Relaxed point defects in TaNb2B4 (Immm)

Each is one defect in a periodic cell, named by the atoms that it adds and removes. Nearby atoms may have rearranged, and its site needn't be the most stable one. Unless it was free, the lattice is the bulk crystal's, which may come from another functional.

One interstitial H atom (B16HNb8Ta4), relaxed in r2SCAN with the lattice free:
29
Lattice="-0.0015 6.5891 0.0014 6.2815 9.8823 0.0007 1.5698 11.5292 -7.0874" pbc="T T T"
B 3.139 13.171 -6.187
B 3.146 16.467 -6.185
B 6.28 19.761 -6.19
B 6.28 23.054 -6.197
B 1.591 9.877 -5.263
B 4.697 19.761 -5.264
B 1.578 13.172 -5.231
B 4.71 16.466 -5.232
Nb 3.144 11.523 -4.474
Nb 3.144 14.817 -4.473
Nb 6.285 18.091 -4.497
Nb 6.284 21.426 -4.495
H 6.28 19.758 -3.571
Nb 1.572 6.585 -2.621
Nb 1.591 9.881 -2.598
Nb 4.689 13.174 -2.597
Nb 4.708 16.469 -2.619
B 3.14 8.231 -1.864
B 3.139 11.525 -1.866
B 6.28 14.842 -1.831
B 6.28 18.09 -1.833
B 1.574 4.942 -0.908
B 1.572 8.227 -0.907
B 4.713 11.52 -0.909
B 4.711 14.825 -0.907
Ta 0.003 3.289 -0.004
Ta 0.001 6.586 -0.001
Ta 3.14 6.582 -0.004
Ta 3.14 9.882 -0.002

One interstitial C atom (B40CNb20Ta10), relaxed in r2SCAN with the lattice free:
71
Lattice="0 0.0001 -14.287 9.4119 -3.289 0 7.8428 -8.2237 7.1435" pbc="T T T"
B 3.144 -1.639 -12.438
Nb 4.708 -3.279 -11.656
Nb 7.885 -3.341 -11.666
C 9.414 -4.923 -11.384
Nb 6.266 -4.915 -9.765
Nb 3.151 -1.642 -9.765
Nb 9.414 -4.923 -9.472
B 7.834 -6.566 -8.992
B 10.996 -6.579 -8.964
B 4.708 -3.279 -8.997
B 7.833 -3.268 -8.964
B 6.267 -6.561 -8.059
B 9.425 -6.612 -7.983
B 3.146 -3.277 -8.04
B 6.271 -3.28 -8.04
Ta 10.998 -8.216 -7.142
Ta 4.705 -4.93 -7.138
Ta 7.823 -4.931 -7.08
Ta 1.593 -1.627 -7.08
B 12.558 -9.863 -6.237
B 15.679 -9.876 -6.221
B 9.418 -6.59 -6.194
B 3.146 -3.282 -6.211
B 6.271 -3.275 -6.211
B 14.119 -9.865 -5.28
B 7.842 -6.588 -5.257
B 10.99 -6.578 -5.254
B 4.708 -3.279 -5.262
B 7.839 -3.269 -5.254
Nb 9.371 -8.277 -4.521
Nb 12.546 -8.226 -4.503
Nb 6.276 -4.937 -4.503
Nb 9.414 -4.923 -4.498
Nb 3.141 -1.62 -4.503
Nb 10.99 -6.583 -2.659
Nb 4.708 -3.279 -2.652
Nb 7.839 -3.263 -2.659
Nb 14.118 -9.87 -2.642
Nb 7.838 -6.574 -2.634
B 12.557 -8.219 -1.881
B 6.267 -4.923 -1.902
B 9.414 -4.923 -1.916
B 3.15 -1.635 -1.902
B 9.426 -8.215 -1.848
B 7.824 -4.917 -0.978
B 1.593 -1.64 -0.978
B 10.993 -8.22 -0.915
B 4.709 -4.928 -0.929
B 7.835 -8.17 -0.839
Ta 9.421 -6.593 -0.069
Ta 12.555 -9.851 0.006
Ta 6.262 -6.565 0.002
Ta 3.145 -3.291 -0.021
Ta 6.272 -3.266 -0.021
B 7.793 -4.922 0.784
B 1.624 -1.635 0.784
B 7.842 -8.191 0.949
B 10.992 -8.194 0.923
B 4.702 -4.919 0.906
B 9.414 -4.923 1.453
B 6.272 -4.918 1.849
B 9.418 -8.194 1.887
B 12.552 -8.206 1.863
Nb 14.125 -9.844 2.641
Nb 7.889 -6.505 2.622
Nb 10.944 -6.505 2.621
Nb 9.422 -8.207 4.51
Nb 12.554 -8.2 4.501
B 14.114 -9.852 5.263
B 12.551 -9.853 6.214
Ta 7.839 -8.188 7.074

One interstitial F atom (B40FNb20Ta10), relaxed in r2SCAN with the lattice free:
71
Lattice="0 0 -14.2665 9.4218 -3.3025 0 7.8521 -8.2544 7.1332" pbc="T T T"
B 4.706 -1.659 -13.359
B 3.144 -1.658 -12.405
Nb 7.848 -3.178 -11.749
Nb 4.722 -3.314 -11.65
F 7.854 -4.956 -10.739
Nb 3.149 -1.657 -9.772
Nb 6.169 -4.951 -9.639
Nb 9.539 -4.96 -9.639
B 11.01 -6.615 -8.985
B 4.698 -3.297 -8.985
B 7.858 -6.649 -8.879
B 7.85 -3.263 -8.879
B 15.688 -9.912 -8.025
B 9.438 -6.62 -8.006
B 3.143 -3.305 -8.034
B 6.27 -3.292 -8.006
Ta 11.001 -8.265 -7.128
Ta 14.116 -8.239 -7.11
Ta 7.854 -4.956 -7.12
Ta 1.592 -1.673 -7.11
B 6.273 -6.562 -6.249
B 9.435 -6.619 -6.205
B 3.143 -3.305 -6.205
B 6.273 -3.293 -6.205
B 9.435 -3.35 -6.249
B 14.125 -9.888 -5.276
B 7.856 -6.587 -5.272
B 7.853 -3.325 -5.272
B 10.997 -6.615 -5.247
B 4.711 -3.297 -5.247
Nb 9.41 -8.274 -4.516
Nb 12.56 -8.262 -4.494
Nb 9.427 -4.962 -4.497
Nb 6.281 -4.95 -4.497
Nb 3.148 -1.65 -4.494
Nb 14.14 -9.929 -2.635
Nb 7.845 -6.628 -2.64
Nb 10.998 -6.609 -2.649
Nb 4.71 -3.303 -2.649
Nb 7.863 -3.284 -2.64
B 9.445 -8.259 -1.871
B 12.569 -8.259 -1.889
B 6.284 -4.953 -1.891
B 9.424 -4.959 -1.891
B 3.139 -1.653 -1.889
B 7.873 -8.255 -0.892
B 11.01 -8.258 -0.922
B 14.132 -8.261 -0.942
B 7.854 -4.956 -0.95
B 1.576 -1.651 -0.942
B 4.698 -1.654 -0.922
Ta 12.559 -9.901 0.005
Ta 6.282 -6.602 -0.016
Ta 9.436 -6.612 -0.03
Ta 3.143 -3.305 -0.018
Ta 6.272 -3.299 -0.03
Ta 9.426 -3.31 -0.016
B 11.002 -8.253 0.907
B 14.122 -8.255 0.877
B 7.854 -4.956 0.876
B 1.586 -1.657 0.877
B 9.461 -4.968 1.727
B 6.247 -4.944 1.727
B 9.435 -8.279 1.858
B 12.565 -8.254 1.862
Nb 7.86 -6.734 2.518
Nb 14.151 -9.892 2.617
Nb 10.986 -6.598 2.617
Nb 12.559 -8.255 4.495
Nb 9.42 -8.237 4.498
B 14.115 -9.908 5.262

One interstitial N atom (B40NNb20Ta10), relaxed in r2SCAN with the lattice free:
71
Lattice="0 0.0001 -14.2553 9.4157 -3.2905 0 7.8465 -8.2261 7.1276" pbc="T T T"
B 4.714 -1.663 -13.355
B 3.142 -1.663 -12.412
Nb 7.88 -3.357 -11.634
Nb 4.71 -3.304 -11.637
N 9.417 -4.949 -11.391
Nb 6.266 -4.94 -9.748
Nb 3.153 -1.667 -9.748
Nb 9.417 -4.949 -9.471
B 7.834 -6.593 -8.981
B 11.001 -6.605 -8.956
B 4.71 -3.304 -8.981
B 7.833 -3.293 -8.956
B 15.683 -9.877 -8.045
B 9.428 -6.626 -7.976
B 12.562 -6.591 -8.028
B 6.272 -3.307 -8.028
Ta 11.003 -8.239 -7.128
Ta 14.123 -8.247 -7.126
Ta 7.827 -4.956 -7.076
Ta 1.592 -1.652 -7.076
Ta 4.712 -1.651 -7.126
B 15.684 -9.905 -6.208
B 9.421 -6.617 -6.182
B 12.561 -6.597 -6.201
B 6.274 -3.301 -6.201
B 14.121 -9.889 -5.269
B 4.71 -3.304 -5.252
B 7.845 -6.611 -5.247
B 10.996 -6.599 -5.246
B 7.839 -3.299 -5.246
Nb 9.379 -8.294 -4.509
Nb 12.548 -8.251 -4.498
Nb 6.274 -4.965 -4.496
Nb 9.417 -4.949 -4.493
Nb 3.145 -1.643 -4.496
Nb 10.992 -6.61 -2.658
Nb 4.71 -3.304 -2.652
Nb 7.843 -3.288 -2.658
Nb 14.123 -9.901 -2.643
Nb 7.841 -6.602 -2.632
B 9.431 -8.241 -1.854
B 12.563 -8.243 -1.881
B 6.269 -4.948 -1.902
B 9.417 -4.949 -1.914
B 3.15 -1.66 -1.902
B 7.829 -4.945 -0.975
B 1.59 -1.663 -0.975
B 10.998 -8.247 -0.917
B 14.126 -8.245 -0.931
B 4.709 -1.653 -0.931
B 7.838 -8.208 -0.848
Ta 9.422 -6.62 -0.064
Ta 15.678 -9.886 -0.001
Ta 12.561 -6.607 -0.022
Ta 6.274 -3.292 -0.022
B 7.797 -4.949 0.786
B 1.622 -1.659 0.786
B 7.844 -8.217 0.945
B 10.998 -8.219 0.919
B 14.12 -8.235 0.9
B 9.417 -4.949 1.457
B 6.277 -4.945 1.843
B 9.421 -8.223 1.88
B 12.56 -8.235 1.858
Nb 14.133 -9.874 2.629
Nb 7.886 -6.54 2.619
Nb 10.955 -6.541 2.621
Nb 9.424 -8.232 4.496
Nb 12.558 -8.224 4.485
B 14.118 -9.881 5.247
Ta 7.843 -8.213 7.063

One interstitial He atom (B40HeNb20Ta10), relaxed in r2SCAN with the lattice free:
71
Lattice="0 0 -14.1488 9.4246 -3.3013 0 7.8549 -8.2503 7.0744" pbc="T T T"
B 4.706 -1.654 -13.247
B 3.14 -1.655 -12.29
Nb 7.857 -3.209 -11.617
Nb 4.722 -3.3 -11.541
He 7.857 -4.954 -10.642
Nb 3.144 -1.652 -9.691
Nb 6.222 -4.953 -9.626
Nb 9.491 -4.955 -9.626
B 7.859 -6.62 -8.891
B 11.009 -6.613 -8.933
B 4.704 -3.295 -8.933
B 7.854 -3.288 -8.891
B 15.704 -9.908 -7.978
B 9.436 -6.612 -7.969
B 3.144 -3.303 -7.979
B 6.278 -3.295 -7.969
Ta 11 -8.258 -7.074
Ta 7.857 -4.954 -7.066
Ta 11.004 -4.962 -7.074
Ta 4.709 -4.945 -7.074
B 6.281 -6.579 -6.185
B 9.436 -6.609 -6.167
B 3.144 -3.303 -6.165
B 6.277 -3.299 -6.167
B 9.432 -3.329 -6.185
B 14.127 -9.882 -5.226
B 7.867 -6.584 -5.226
B 11.002 -6.609 -5.212
B 4.712 -3.299 -5.212
B 7.847 -3.324 -5.226
Nb 9.42 -8.252 -4.47
Nb 12.564 -8.253 -4.461
Nb 6.283 -4.951 -4.463
Nb 9.43 -4.957 -4.463
Nb 3.149 -1.654 -4.461
Nb 14.141 -9.909 -2.619
Nb 7.853 -6.611 -2.62
Nb 11 -6.605 -2.62
Nb 4.713 -3.303 -2.62
Nb 7.86 -3.297 -2.62
B 12.572 -8.254 -1.867
B 9.44 -8.248 -1.865
B 6.287 -4.953 -1.869
B 9.426 -4.955 -1.869
B 3.142 -1.654 -1.867
B 7.864 -8.25 -0.904
B 11.006 -8.253 -0.91
B 14.138 -8.257 -0.917
B 7.857 -4.954 -0.926
B 1.575 -1.651 -0.917
B 4.707 -1.654 -0.91
Ta 12.568 -9.9 0
Ta 15.711 -9.908 -0.011
Ta 9.431 -6.605 -0.011
Ta 3.144 -3.303 -0.004
Ta 6.282 -3.303 -0.011
B 11.007 -8.254 0.902
B 14.136 -8.253 0.894
B 7.857 -4.954 0.899
B 1.577 -1.655 0.894
B 9.441 -8.276 1.848
B 6.271 -4.951 1.803
B 9.443 -4.956 1.803
B 12.573 -8.252 1.859
Nb 7.856 -6.698 2.532
Nb 14.149 -9.906 2.604
Nb 10.991 -6.607 2.608
Nb 12.569 -8.255 4.458
Nb 9.427 -8.248 4.456
B 14.128 -9.91 5.209
Ta 7.857 -8.25 7.063

One interstitial O atom (B40Nb20OTa10), relaxed in r2SCAN with the lattice free:
71
Lattice="0 0 -14.2401 9.4211 -3.3017 0 7.8513 -8.2531 7.12" pbc="T T T"
B 4.712 -1.66 -13.335
B 3.149 -1.657 -12.382
Nb 7.848 -3.225 -11.668
Nb 4.716 -3.315 -11.629
O 7.853 -4.955 -10.709
Nb 3.15 -1.656 -9.757
Nb 6.208 -4.952 -9.661
Nb 9.499 -4.958 -9.661
B 11.003 -6.613 -8.977
B 4.703 -3.297 -8.977
B 7.855 -6.674 -8.859
B 7.851 -3.236 -8.859
B 15.688 -9.916 -8.011
B 9.437 -6.618 -7.999
B 3.143 -3.304 -8.026
B 6.27 -3.292 -7.999
Ta 11.004 -8.261 -7.119
Ta 14.12 -8.243 -7.105
Ta 7.853 -4.955 -7.109
Ta 1.587 -1.667 -7.105
Ta 4.703 -1.649 -7.119
B 6.275 -6.575 -6.229
B 9.434 -6.617 -6.196
B 3.143 -3.304 -6.2
B 6.273 -3.293 -6.196
B 9.432 -3.335 -6.229
B 14.13 -9.894 -5.261
B 7.852 -6.594 -5.256
B 7.855 -3.317 -5.256
B 10.995 -6.613 -5.242
B 4.711 -3.297 -5.242
Nb 9.417 -8.274 -4.506
Nb 12.564 -8.261 -4.49
Nb 9.427 -4.961 -4.489
Nb 6.28 -4.949 -4.489
Nb 3.143 -1.649 -4.49
Nb 14.134 -9.92 -2.631
Nb 7.848 -6.618 -2.633
Nb 10.996 -6.609 -2.644
Nb 4.71 -3.301 -2.644
Nb 7.858 -3.292 -2.633
B 9.437 -8.255 -1.872
B 12.565 -8.256 -1.888
B 6.281 -4.952 -1.887
B 9.426 -4.958 -1.887
B 3.142 -1.654 -1.888
B 11.005 -8.257 -0.923
B 14.129 -8.258 -0.941
B 7.87 -8.248 -0.891
B 7.853 -4.955 -0.943
B 1.578 -1.652 -0.941
B 4.702 -1.653 -0.923
Ta 6.279 -6.596 -0.01
Ta 9.436 -6.609 -0.025
Ta 3.143 -3.304 -0.019
Ta 6.271 -3.301 -0.025
Ta 9.428 -3.314 -0.01
B 10.994 -8.251 0.905
B 14.113 -8.254 0.874
B 7.853 -4.955 0.866
B 1.594 -1.656 0.874
B 9.47 -4.967 1.724
B 6.237 -4.944 1.724
B 9.428 -8.269 1.859
B 12.558 -8.253 1.858
Nb 14.141 -9.889 2.614
Nb 7.859 -6.685 2.573
Nb 10.99 -6.595 2.611
Nb 12.557 -8.254 4.483
Nb 9.424 -8.243 4.489
B 14.121 -9.908 5.249

One interstitial S atom (B40Nb20STa10), relaxed in r2SCAN with the lattice free:
71
Lattice="-0.0032 -0.0167 -14.359 9.4436 -3.3158 -0.0019 7.8733 -8.2754 7.1713" pbc="T T T"
B 3.146 -1.66 -12.513
Nb 4.707 -3.309 -11.732
Nb 7.772 -3.22 -11.676
S 9.407 -4.784 -11.45
Nb 6.286 -4.963 -9.807
Nb 3.162 -1.681 -9.816
Nb 9.446 -5.032 -9.361
B 7.839 -6.652 -9.021
B 11.052 -6.667 -8.991
B 4.724 -3.314 -9.041
B 7.84 -3.295 -8.997
B 15.722 -9.937 -8.1
B 3.165 -3.314 -8.082
B 6.285 -3.315 -8.08
B 9.466 -6.721 -7.986
Ta 11.046 -8.295 -7.18
Ta 4.719 -4.972 -7.183
Ta 7.829 -4.977 -7.093
Ta 1.622 -1.651 -7.104
B 12.59 -9.94 -6.286
B 15.719 -9.941 -6.257
B 9.458 -6.635 -6.217
B 3.167 -3.313 -6.247
B 6.289 -3.302 -6.242
B 14.131 -9.904 -5.344
B 7.865 -6.615 -5.276
B 11.059 -6.602 -5.301
B 4.726 -3.299 -5.292
B 7.855 -3.303 -5.281
Nb 12.599 -8.281 -4.541
Nb 9.509 -8.21 -4.516
Nb 6.281 -4.962 -4.529
Nb 9.45 -4.958 -4.523
Nb 3.167 -1.635 -4.525
Nb 14.155 -9.937 -2.652
Nb 11.039 -6.632 -2.681
Nb 4.729 -3.305 -2.666
Nb 7.868 -3.293 -2.667
Nb 7.862 -6.62 -2.644
B 9.478 -8.297 -1.892
B 12.603 -8.279 -1.897
B 6.283 -4.959 -1.915
B 9.45 -4.972 -1.921
B 3.17 -1.646 -1.919
B 7.839 -4.963 -0.997
B 1.613 -1.66 -0.999
B 11.049 -8.302 -0.941
B 4.729 -4.962 -0.937
B 7.842 -8.241 -0.843
Ta 9.463 -6.744 -0.124
Ta 12.604 -9.925 -0.007
Ta 15.716 -9.931 -0.006
Ta 3.167 -3.317 -0.034
Ta 6.294 -3.291 -0.022
B 7.812 -4.962 0.762
B 1.648 -1.652 0.761
B 7.868 -8.255 0.944
B 11.042 -8.265 0.91
B 4.725 -4.951 0.907
B 9.462 -5.155 1.253
B 6.298 -4.944 1.846
B 9.456 -8.274 1.883
B 12.607 -8.27 1.858
Nb 14.178 -9.911 2.641
Nb 7.868 -6.61 2.609
Nb 11.03 -6.608 2.604
Nb 9.456 -8.258 4.541
Nb 12.601 -8.26 4.515
B 14.166 -9.919 5.287
B 12.598 -9.914 6.231
Ta 7.858 -8.254 7.13

One interstitial Co atom (B40CoNb20Ta10), relaxed in r2SCAN with the lattice free:
71
Lattice="0 0 -14.19 9.4933 -3.3293 0 7.9118 -8.321 7.095" pbc="T T T"
B 3.171 -1.658 -12.359
Nb 4.742 -3.334 -11.624
Nb 7.927 -3.338 -11.614
Nb 9.517 -5.013 -9.752
Nb 3.169 -1.671 -9.748
Nb 6.336 -4.994 -9.522
B 7.931 -6.662 -8.979
B 11.083 -6.659 -8.984
B 7.94 -3.392 -9.036
B 4.741 -3.327 -8.979
B 9.539 -3.387 -8.052
B 6.377 -6.651 -7.984
B 9.512 -6.66 -8.028
B 12.653 -6.658 -8.028
B 6.295 -3.337 -7.984
Ta 7.959 -8.307 -7.127
Ta 11.077 -8.309 -7.124
Ta 14.222 -8.307 -7.081
Ta 7.943 -5.011 -7.081
Ta 11.088 -5.01 -7.124
Ta 4.713 -1.682 -7.127
B 12.647 -9.965 -6.22
B 9.511 -6.655 -6.204
B 12.655 -6.663 -6.204
B 6.349 -6.642 -6.198
B 6.323 -3.347 -6.198
B 0.025 -0.024 -6.22
B 11.083 -6.659 -5.258
B 14.245 -9.972 -5.238
B 7.932 -6.663 -5.238
B 4.74 -3.326 -5.238
B 7.92 -3.346 -5.238
Nb 9.518 -8.321 -4.495
Nb 12.664 -8.322 -4.495
Nb 6.336 -4.994 -4.476
Nb 9.501 -4.996 -4.495
Nb 3.154 -1.668 -4.495
Nb 11.083 -6.659 -2.661
Nb 14.25 -9.98 -2.616
Nb 7.925 -6.653 -2.625
Nb 4.747 -3.336 -2.625
Nb 7.915 -3.338 -2.616
B 9.513 -8.34 -1.912
B 12.651 -8.327 -1.919
B 9.514 -4.992 -1.919
B 3.159 -1.649 -1.912
B 6.336 -4.994 -1.838
B 11.093 -8.334 -0.947
B 14.229 -8.318 -0.897
B 7.936 -5 -0.897
B 1.578 -1.655 -0.947
Ta 15.843 -10.262 -0.134
Ta 6.322 -3.056 -0.134
Ta 9.536 -6.679 -0.044
Ta 12.629 -6.639 -0.044
B 13.962 -8.32 0.834
B 8.203 -4.999 0.834
B 11.056 -8.335 0.876
B 1.616 -1.654 0.876
Co 6.336 -4.994 0.987
B 9.501 -8.331 1.831
B 12.592 -8.328 1.862
B 9.573 -4.99 1.862
Nb 14.238 -9.981 2.576
Nb 7.93 -6.655 2.566
Nb 11.083 -6.659 2.594
B 6.336 -4.994 2.688
Nb 9.503 -8.318 4.442
Nb 12.649 -8.305 4.438
B 14.225 -9.927 5.154
B 12.626 -9.931 6.138

One interstitial Zn atom (B40Nb20Ta10Zn), relaxed in r2SCAN with the lattice free:
71
Lattice="0 -0.0001 -14.1098 9.4738 -3.3591 0 7.897 -8.3917 7.0549" pbc="T T T"
B 4.743 -1.697 -13.225
B 3.172 -1.694 -12.269
Nb 7.909 -3.374 -11.594
Nb 4.742 -3.348 -11.508
Nb 9.563 -5.155 -9.709
Nb 6.259 -5.139 -9.71
Nb 3.172 -1.694 -9.667
B 7.918 -6.788 -8.977
Zn 7.909 -3.374 -9.045
B 11.09 -6.763 -8.931
B 4.735 -3.376 -8.946
B 15.787 -10.144 -7.997
B 9.529 -6.803 -7.992
B 12.657 -6.747 -7.975
B 6.221 -3.363 -7.91
Ta 11.083 -8.435 -7.074
Ta 14.217 -8.431 -7.074
Ta 7.933 -5.397 -7.073
Ta 11.087 -5.077 -7.071
B 7.909 -3.374 -7.014
B 15.785 -10.134 -6.178
B 9.53 -6.799 -6.162
B 3.19 -3.384 -6.174
B 6.301 -3.367 -6.159
B 0.042 -0.022 -6.159
B 14.214 -10.087 -5.215
B 7.924 -6.787 -5.19
B 11.078 -6.747 -5.209
B 4.733 -3.376 -5.191
B 7.909 -3.374 -5.216
Nb 9.498 -8.432 -4.453
Nb 12.637 -8.41 -4.47
Nb 6.323 -5.074 -4.478
Nb 9.506 -5.08 -4.472
Nb 3.172 -1.694 -4.477
Nb 14.151 -9.985 -2.654
Nb 7.981 -6.641 -2.655
Nb 7.909 -3.374 -2.656
Nb 11.078 -6.723 -2.629
Nb 4.736 -3.348 -2.649
B 9.506 -8.404 -1.891
B 12.624 -8.376 -1.877
B 6.322 -4.992 -1.922
B 9.508 -5.037 -1.887
B 3.172 -1.694 -1.884
B 8.019 -8.417 -0.855
B 11.057 -8.393 -0.92
B 4.711 -4.977 -0.937
B 7.927 -4.995 -0.942
B 1.602 -1.693 -0.93
B 4.742 -1.695 -0.93
Ta 12.627 -10.062 -0.016
Ta 9.497 -6.708 -0.02
Ta 6.307 -6.384 -0.018
Ta 9.507 -3.413 -0.033
Ta 3.157 -3.345 -0.019
Ta 6.31 -3.335 -0.033
B 11.05 -8.396 0.881
B 4.71 -4.981 0.893
B 7.929 -5.006 0.877
B 1.6 -1.692 0.885
B 12.636 -8.392 1.846
B 9.5 -5.053 1.84
B 9.507 -8.404 1.864
B 6.316 -4.993 1.865
Nb 14.208 -10.059 2.583
Nb 7.917 -6.706 2.577
Nb 11.077 -6.73 2.585
Nb 9.504 -8.432 4.406
Nb 12.636 -8.416 4.425
B 14.206 -10.102 5.168
